Relaxed surfaces of GeSb4Te4 (P-3m1)

Miller indices refer to the conventional cell with roughly a = 4.3 Å, c = 17.4 Å. A slab's termination, or an adsorbate's site, needn't be the most stable one. Unless it was free, the lattice is the bulk crystal's, which may come from another functional.

A (11-23) slab (6 Ge, 24 Sb and 24 Te atoms), relaxed in r2SCAN+D4 with the first 20 atoms held:
54
Lattice="7.4085 0 0 3.7042 18.766 0 0 0 26.1621" pbc="T T F"
Te 3.704 4.308 10.983
Ge 3.704 17.304 11.16
Te 7.408 11.533 11.336
Te 4.939 0.105 11.73
Sb 8.643 6.833 11.902
Sb 4.939 13.131 11.917
Sb 2.469 1.979 12.412
Sb 6.174 8.277 12.427
Te 9.878 15.005 12.599
Te 7.408 3.577 12.993
Ge 7.408 16.572 13.169
Te 3.704 10.802 13.346
Te 4.939 18.14 13.739
Sb 4.939 6.102 13.911
Sb 8.643 12.4 13.927
Sb 6.174 1.248 14.421
Sb 2.469 7.546 14.437
Te 6.174 14.274 14.609
Te 3.704 2.845 15.003
Ge 3.704 15.841 15.179
Te 7.498 12.978 7.407
Ge 7.316 0.064 7.47
Te 5.081 1.574 7.774
Sb 8.522 8.006 7.981
Sb 5.195 14.427 8.04
Sb 6.102 9.403 8.151
Sb 2.474 4 8.466
Te 9.941 16.558 8.618
Te 7.453 5.301 8.849
Ge 7.715 18.219 9.164
Te 3.779 12.24 9.255
Te 1.227 0.858 9.781
Sb 4.914 7.596 9.931
Sb 8.671 13.756 9.89
Sb 6.242 2.811 10.311
Sb 2.397 8.94 10.371
Te 6.17 15.652 10.524
Te 7.406 10.076 15.383
Te 8.649 17.435 15.773
Sb 1.245 5.396 15.864
Sb 4.807 11.512 16.039
Sb 6.206 6.829 16.393
Sb 2.328 0.26 16.597
Te 9.814 13.345 16.698
Te 7.33 1.977 17.116
Ge 7.033 14.898 17.19
Sb 4.776 4.659 17.538
Te 3.703 9.215 17.616
Te 4.867 16.57 17.703
Sb 8.413 11.113 17.851
Sb 2.708 6.491 18.085
Sb 9.561 18.616 18.334
Te 6.073 12.76 18.55
Te 3.526 1.173 19.033

A (31-42) slab (10 Ge, 40 Sb and 40 Te atoms), relaxed in r2SCAN+D4 with the first 33 atoms held:
90
Lattice="15.422 0 0 -7.1178 17.7544 0 0 0 24.3973" pbc="T T F"
Te 10.084 4.732 10.335
Sb 1.186 8.967 10.483
Sb 7.711 13.364 10.651
Ge -1.186 17.041 10.735
Sb 12.456 2.964 10.818
Sb 3.559 7.361 10.986
Te 10.084 11.596 11.134
Te 1.186 15.305 11.222
Te 14.829 0.903 11.268
Te 5.932 4.613 11.355
Sb -2.966 8.848 11.504
Sb 3.559 13.245 11.671
Sb 8.304 2.845 11.839
Ge -5.338 16.922 11.755
Sb -0.593 7.242 12.006
Te 5.932 11.477 12.155
Te -2.966 15.186 12.242
Te 10.677 0.785 12.288
Te 1.779 4.494 12.376
Sb 8.304 8.729 12.524
Sb -0.593 13.126 12.692
Ge 5.932 16.803 12.775
Sb 4.152 2.726 12.859
Sb 10.677 7.123 13.027
Te 1.779 11.358 13.175
Te 6.525 0.666 13.309
Te 8.304 15.068 13.263
Te 13.049 4.375 13.396
Sb 4.152 8.61 13.545
Sb -4.745 13.007 13.712
Ge 1.779 16.684 13.796
Sb 0 2.607 13.88
Sb 6.525 7.004 14.047
Te 2.333 16.051 7.221
Te 0.474 1.489 7.312
Te 6.951 5.068 7.277
Sb 4.749 13.769 7.745
Sb -1.755 9.662 7.823
Sb 9.177 3.492 7.891
Ge -4.5 17.625 7.926
Sb 0.277 7.657 8.115
Te 7.189 12.274 8.116
Te 2.938 5.094 8.153
Te -1.744 15.73 8.342
Te 11.927 1.386 8.407
Sb 0.722 14.083 8.409
Sb 5.167 3.465 8.788
Ge 7.156 17.586 8.77
Sb 9.482 9.746 8.855
Sb 11.694 7.904 8.952
Te -1.176 5.212 9.072
Te 2.977 12.003 9.08
Te 7.826 1.347 9.333
Te -5.798 15.65 9.339
Sb -3.363 13.564 9.383
Sb 1.052 3.426 9.471
Ge 3.084 17.271 9.55
Sb 5.273 9.224 9.601
Sb 7.698 7.749 9.903
Te -1.176 11.633 9.924
Te 5.252 15.32 10.134
Te 3.506 1.053 10.299
Te -2.376 11.223 14.217
Te 4.14 14.978 14.308
Te 2.363 0.564 14.436
Sb -0.01 8.16 14.644
Te 8.851 4.312 14.718
Sb 2.408 6.629 14.754
Ge -2.455 16.309 14.81
Sb 11.215 2.254 14.948
Sb 6.575 12.483 14.897
Te 13.533 0.367 15.23
Te -0.099 14.644 15.245
Te 8.828 10.779 15.401
Te 4.727 4.047 15.523
Sb 11.456 8.065 15.597
Ge -6.361 16.283 15.594
Sb 7.089 2.327 15.747
Sb -1.802 6.169 15.714
Sb 2.518 12.497 15.733
Te -4.209 14.595 16.127
Te 9.578 0.228 16.328
Sb 7.415 8.351 16.419
Te 4.754 10.882 16.353
Te 0.6 3.683 16.57
Sb -1.462 12.462 16.64
Ge 4.687 16.436 16.575
Sb 2.912 2.211 16.809
Sb 9.491 6.463 16.884
Te 0.745 10.902 17.299

A (31-43) slab (11 Ge, 44 Sb and 44 Te atoms), relaxed in r2SCAN+D4 with the first 38 atoms held:
99
Lattice="15.422 0 0 -2.9658 17.9024 0 0 0 25.4044" pbc="T T F"
Sb 4.152 2.251 10.762
Sb 8.304 8.264 10.77
Te 12.456 14.727 10.857
Te 6.525 0.169 11.094
Sb 10.677 6.632 11.18
Sb -0.593 12.644 11.188
Te 13.049 3.867 11.392
Ge 5.932 16.311 11.481
Te 1.779 10.852 11.57
Sb 0 2.074 11.774
Sb 4.152 8.087 11.782
Te 8.304 14.55 11.869
Te -0.593 17.894 12.106
Sb 6.525 6.455 12.192
Sb 10.677 12.467 12.2
Te 8.897 3.69 12.404
Ge 1.779 16.134 12.493
Te 13.049 10.675 12.582
Sb 11.27 1.898 12.786
Sb 0 7.91 12.794
Te 4.152 14.373 12.881
Te 10.677 17.717 13.118
Sb 2.373 6.278 13.204
Sb 6.525 12.291 13.212
Te 4.745 3.513 13.416
Ge -2.373 15.957 13.505
Te 8.897 10.498 13.594
Sb 7.118 1.721 13.798
Sb 11.27 7.733 13.806
Te 0 14.196 13.893
Te 6.525 17.541 14.13
Sb 13.642 6.101 14.216
Sb 2.373 12.114 14.224
Te 0.593 3.336 14.428
Ge 8.897 15.78 14.517
Te 4.745 10.321 14.606
Sb 2.966 1.544 14.81
Sb 7.118 7.556 14.818
Te 14.139 4.607 7.34
Sb 0.715 13.471 7.323
Te 2.978 11.936 7.404
Ge 7.114 16.944 7.74
Sb 0.905 2.901 7.812
Te 9.361 15.414 7.883
Sb 5.351 9.019 8.028
Te 3.634 0.736 8.137
Te 10.108 4.523 8.231
Sb 7.45 7.078 8.316
Te -1.152 11.572 8.411
Sb 11.904 13.363 8.355
Sb 12.38 2.894 8.743
Ge 2.758 16.963 8.669
Te 14.961 0.647 8.809
Sb 7.706 13.209 8.931
Te 5.444 15.184 8.908
Sb 1.167 9.016 8.963
Te 6.005 4.623 9.189
Sb 3.396 7.248 9.159
Te 10.151 11.426 9.384
Ge -1.109 17.026 9.443
Sb 8.258 2.921 9.647
Te 1.279 14.899 9.881
Te 10.655 0.386 10.132
Sb -0.607 7.094 10.117
Sb 12.439 8.672 10.096
Te 5.949 10.875 10.246
Sb 3.617 12.698 10.163
Te 1.764 4.014 10.37
Ge 9.839 16.478 10.496
Te 11.284 14.04 14.866
Te 2.416 17.414 15.134
Sb 9.478 5.933 15.163
Te 11.823 3.216 15.534
Sb -1.683 11.615 15.492
Te 0.69 10.127 15.612
Ge 4.603 15.424 15.715
Te 7.05 13.61 15.807
Sb 14.008 1.148 15.885
Sb 2.998 7.084 15.874
Te -1.878 17.095 15.984
Sb 5.424 5.611 16.105
Sb 9.72 11.274 16.288
Te 7.67 2.809 16.46
Ge 0.582 15.079 16.474
Sb -1.016 6.889 16.831
Te 11.844 9.436 16.831
Te 2.884 13.573 16.843
Sb 9.961 0.63 16.892
Sb 1.246 5.153 17.008
Sb 5.613 11.477 17.111
Te 9.455 16.919 17.053
Ge 12.184 15.074 17.288
Te 3.466 2.522 17.408
Sb 5.866 0.974 17.625
Sb 10.314 6.919 17.694
Te 7.786 9.772 17.669
Sb 12.443 5.033 17.813
Te -1.117 13.377 17.772
Te 5.357 16.575 18.081

A (1 0 -1 10) slab (7 Ge, 28 Sb and 28 Te atoms), relaxed in r2SCAN+D4 with the first 39 atoms held:
63
Lattice="4.2773 0 0 0 41.026 0 0 0 30.3319" pbc="T T F"
Sb 2.139 30.654 11.614
Te 2.139 36.268 11.917
Ge 0 7.581 11.981
Sb 2.139 25.533 12.349
Te 0 2.404 12.599
Sb 2.139 14.729 12.634
Sb 0 38.114 12.921
Te 2.139 9.412 12.956
Sb 0 27.309 13.206
Te 0 32.923 13.509
Ge 2.139 4.236 13.574
Te 0 16.575 13.638
Sb 0 22.189 13.941
Sb 0 11.384 14.226
Te 2.139 40.086 14.191
Te 0 6.068 14.549
Sb 2.139 34.769 14.513
Sb 2.139 23.964 14.798
Te 2.139 29.579 15.101
Ge 0 0.891 15.166
Te 2.139 13.23 15.231
Sb 2.139 18.844 15.534
Sb 2.139 8.04 15.819
Te 0 36.741 15.783
Te 2.139 2.723 16.141
Sb 0 31.424 16.106
Sb 0 20.62 16.391
Te 0 26.234 16.694
Te 0 9.885 16.823
Ge 2.139 38.573 16.758
Sb 0 15.5 17.126
Sb 0 4.695 17.411
Te 2.139 33.397 17.376
Sb 2.139 28.08 17.698
Te 0 40.405 17.733
Sb 2.139 17.275 17.983
Te 2.139 6.541 18.415
Ge 0 35.228 18.351
Sb 2.139 12.155 18.718
Te 0 5.164 7.205
Sb 2.139 7.041 8.375
Te 2.139 1.776 8.689
Sb 2.139 32.379 9.324
Te 0 8.95 9.433
Sb 0 3.636 9.607
Sb 0 34.065 10.141
Te 0 39.577 10.35
Ge 2.139 10.903 10.629
Sb 0 28.898 10.77
Te 2.139 5.689 10.919
Sb 2.139 0.404 11.312
Te 0 12.658 11.364
Sb 2.139 1.368 19.025
Te 0 30.134 19.026
Te 2.139 37.123 19.41
Sb 0 13.852 19.464
Ge 2.139 31.877 19.707
Te 0 3.228 19.982
Sb 0 39.165 20.736
Te 0 33.867 20.902
Te 2.139 0.011 21.643
Sb 2.139 35.756 21.952
Te 0 37.652 23.13

A (31-41) slab (10 Ge, 40 Sb and 40 Te atoms), relaxed in r2SCAN+D4 with the first 34 atoms held:
90
Lattice="15.422 0 0 4.1521 17.665 0 0 0 24.4074" pbc="T T F"
Sb 16.015 13.81 10.346
Sb 9.49 9.411 10.433
Te 2.966 5.174 10.529
Te 11.863 1.466 10.656
Te 9.49 15.781 10.804
Te 2.966 12.073 10.931
Sb 11.863 7.836 11.027
Sb 5.338 3.437 11.114
Ge 18.388 17.426 11.243
Sb 11.863 13.75 11.371
Sb 5.338 9.351 11.458
Te 14.236 5.114 11.554
Te 7.711 1.406 11.681
Te 5.338 15.721 11.829
Te 14.236 12.013 11.956
Sb 1.186 3.377 12.139
Sb 7.711 7.776 12.053
Ge 14.236 17.366 12.268
Sb 7.711 13.691 12.397
Sb 16.608 9.291 12.484
Te 10.084 5.054 12.58
Te 3.559 1.346 12.707
Te 16.608 15.662 12.855
Te 10.084 11.954 12.982
Sb 3.559 7.717 13.078
Sb 12.456 3.317 13.165
Ge 10.084 17.307 13.294
Sb 3.559 13.631 13.423
Sb 12.456 9.231 13.509
Te 5.932 4.994 13.606
Te 14.829 1.286 13.733
Te 12.456 15.602 13.881
Te 5.932 11.894 14.008
Sb 14.829 7.657 14.104
Sb 13.017 14.061 7.343
Ge 4.266 17.573 7.32
Te 15.259 5.352 7.415
Sb 6.541 9.824 7.595
Te 8.833 1.794 7.706
Te 15.335 12.673 7.726
Te 6.485 16.086 7.778
Sb 2.04 3.787 8.126
Sb 8.633 7.922 8.132
Te 11.287 5.413 8.206
Sb 8.828 13.689 8.184
Ge 10.936 0.174 8.384
Sb 2.401 10.152 8.713
Te 4.828 1.748 8.782
Te 11.252 12.312 8.76
Te 17.939 16.011 8.759
Sb 4.557 8.27 8.949
Sb 13.494 3.823 9.026
Te 7.153 5.598 9.152
Sb 4.741 14.135 9.206
Ge 7.095 0.203 9.257
Te 0.673 1.643 9.499
Te 7.121 11.967 9.569
Sb 9.405 3.893 9.665
Sb 13.638 9.83 9.77
Sb 16.016 8.246 9.905
Te 13.687 15.864 9.863
Ge 7.307 17.533 10.095
Ge 5.748 17.117 14.378
Sb 8.157 3.122 14.453
Sb 8.316 8.773 14.636
Sb 10.677 7.117 14.672
Te 10.621 1.191 14.756
Te 1.7 4.837 14.764
Te 8.145 15.312 14.82
Sb 14.927 13.234 14.869
Sb 4.156 2.796 15.289
Ge 17.209 16.857 15.324
Te 17.181 11.51 15.378
Sb 10.827 13.238 15.496
Sb 4.337 8.796 15.599
Te 6.486 1.115 15.745
Te 13.087 4.63 15.676
Sb 6.473 6.865 15.79
Te 4.071 15.324 15.762
Sb 15.699 2.865 16.236
Ge 13.368 16.918 16.19
Te 13.044 11.675 16.298
Sb 15.747 9.155 16.402
Sb 6.825 13.249 16.375
Te 2.439 0.917 16.647
Te 8.961 4.391 16.948
Sb 2.375 7.283 16.944
Te 15.486 15.286 16.854
Sb 11.31 2.975 17.133
Te 9.059 11.741 17.125

A (11-22) slab (5 Ge, 20 Sb and 20 Te atoms), relaxed in r2SCAN+D4 with the first 17 atoms held:
45
Lattice="7.4085 0 0 0 18.1464 0 0 0 24.46" pbc="T T F"
Sb 6.174 2.047 10.263
Sb 4.939 12.571 10.615
Te 3.704 3.699 10.663
Te 2.469 14.509 11.085
Sb 1.235 6.31 11.297
Ge 0 16.13 11.478
Sb 6.174 7.804 11.659
Te 4.939 17.751 11.871
Sb 2.469 1.542 12.341
Te 3.704 10.415 12.292
Te 0 3.195 12.742
Sb 1.235 12.067 12.693
Te 6.174 14.005 13.163
Sb 4.939 5.806 13.375
Ge 3.704 15.626 13.556
Sb 2.469 7.3 13.737
Te 1.235 17.247 13.949
Sb 1.131 6.867 7.416
Ge 7.294 17.246 7.525
Sb 6.283 8.519 7.559
Te 5.085 0.597 7.741
Te 3.845 11.61 8.135
Sb 2.33 2.824 8.309
Te 7.35 4.319 8.511
Sb 1.538 13.091 8.701
Te 6.292 15.189 9.049
Sb 4.9 6.796 9.261
Ge 3.984 16.792 9.399
Te 1.319 0.364 9.645
Sb 2.439 8.273 9.559
Te 0.03 11.008 10.039
Te 7.382 9.737 14.348
Sb 6.059 0.887 14.646
Te 3.624 2.59 14.93
Sb 4.917 11.5 15.004
Sb 1.114 5.242 15.134
Te 2.366 13.236 15.263
Sb 6.326 6.912 15.596
Ge 7.077 14.884 15.645
Te 4.824 16.658 15.888
Sb 2.171 0.557 16.349
Te 3.732 9.419 16.479
Sb 1.277 10.946 16.651
Te 7.242 1.99 16.953
Te 6.1 12.973 17.225
